Relaxed structures from a DFT study of gaseous CuCp(NMe3); name: (cyclopentadienyl)(trimethylamine)copper

They can include metastable forms and fragments. An ion may have rearranged or come apart. Learned potentials proposed many of the starting structures.

The neutral form of CuCp(NMe3) (8 C, 1 Cu, 14 H and 1 N atoms, singlet), relaxed in ωB97X-D3(BJ):
24
pbc="F F F"
Cu 0.529 -0.072 0.224
C 1.993 -1.328 1.325
C 1.972 -0.025 1.906
C 2.407 0.906 0.917
C 2.698 0.178 -0.274
C 2.443 -1.201 -0.022
H 1.747 -2.261 1.834
H 1.71 0.213 2.939
H 2.529 1.981 1.057
H 3.082 0.599 -1.205
H 2.596 -2.021 -0.726
C -1.569 -0.766 -1.548
N -1.331 0.169 -0.435
C -1.5 1.554 -0.905
C -2.279 -0.106 0.657
H -1.426 -1.796 -1.197
H -2.597 -0.656 -1.947
H -0.847 -0.568 -2.352
H -1.306 2.248 -0.075
H -2.526 1.722 -1.287
H -0.777 1.759 -1.706
H -2.087 0.583 1.49
H -2.137 -1.135 1.014
H -3.326 0.02 0.316

The cation of CuCp(NMe3) (8 C, 1 Cu, 14 H and 1 N atoms, charge +1, doublet), relaxed in ωB97X-D3(BJ):
24
pbc="F F F"
Cu 0.152 -0.643 0.312
C 1.946 -1.554 0.894
C 1.18 -1.259 2.025
C 1.507 0.123 2.423
C 2.454 0.639 1.528
C 2.749 -0.356 0.586
H 2.075 -2.535 0.432
H 0.597 -1.965 2.618
H 1.076 0.642 3.283
H 2.884 1.64 1.557
H 3.456 -0.276 -0.243
C -1.493 -0.714 -1.996
N -1.178 0.191 -0.865
C -0.63 1.467 -1.387
C -2.412 0.464 -0.088
H -1.9 -1.66 -1.612
H -2.238 -0.248 -2.663
H -0.581 -0.921 -2.571
H -0.389 2.137 -0.55
H -1.366 1.961 -2.043
H 0.284 1.268 -1.963
H -2.182 1.134 0.752
H -2.821 -0.478 0.302
H -3.17 0.944 -0.731

The anion of CuCp(NMe3) (8 C, 1 Cu, 14 H and 1 N atoms, charge -1, doublet), relaxed in ωB97X-D3(BJ):
24
pbc="F F F"
Cu -0.531 1.442 -3.846
C -1.046 1.011 -1.398
C -0.943 -0.269 -2.01
C 0.385 -0.418 -2.5
C 1.105 0.773 -2.191
C 0.218 1.656 -1.507
H -1.943 1.432 -0.937
H -1.746 -1.004 -2.101
H 0.784 -1.293 -3.019
H 2.155 0.967 -2.42
H 0.468 2.652 -1.132
C -1.031 -1.35 1.85
N 0.245 -0.742 2.205
C 0.084 0.69 2.417
C 1.236 -0.993 1.16
H -1.761 -1.181 2.659
H -1.445 -0.946 0.904
H -0.901 -2.438 1.73
H -0.643 0.867 3.228
H 1.048 1.13 2.722
H -0.263 1.219 1.506
H 1.373 -2.08 1.039
H 0.951 -0.565 0.179
H 2.204 -0.56 1.462
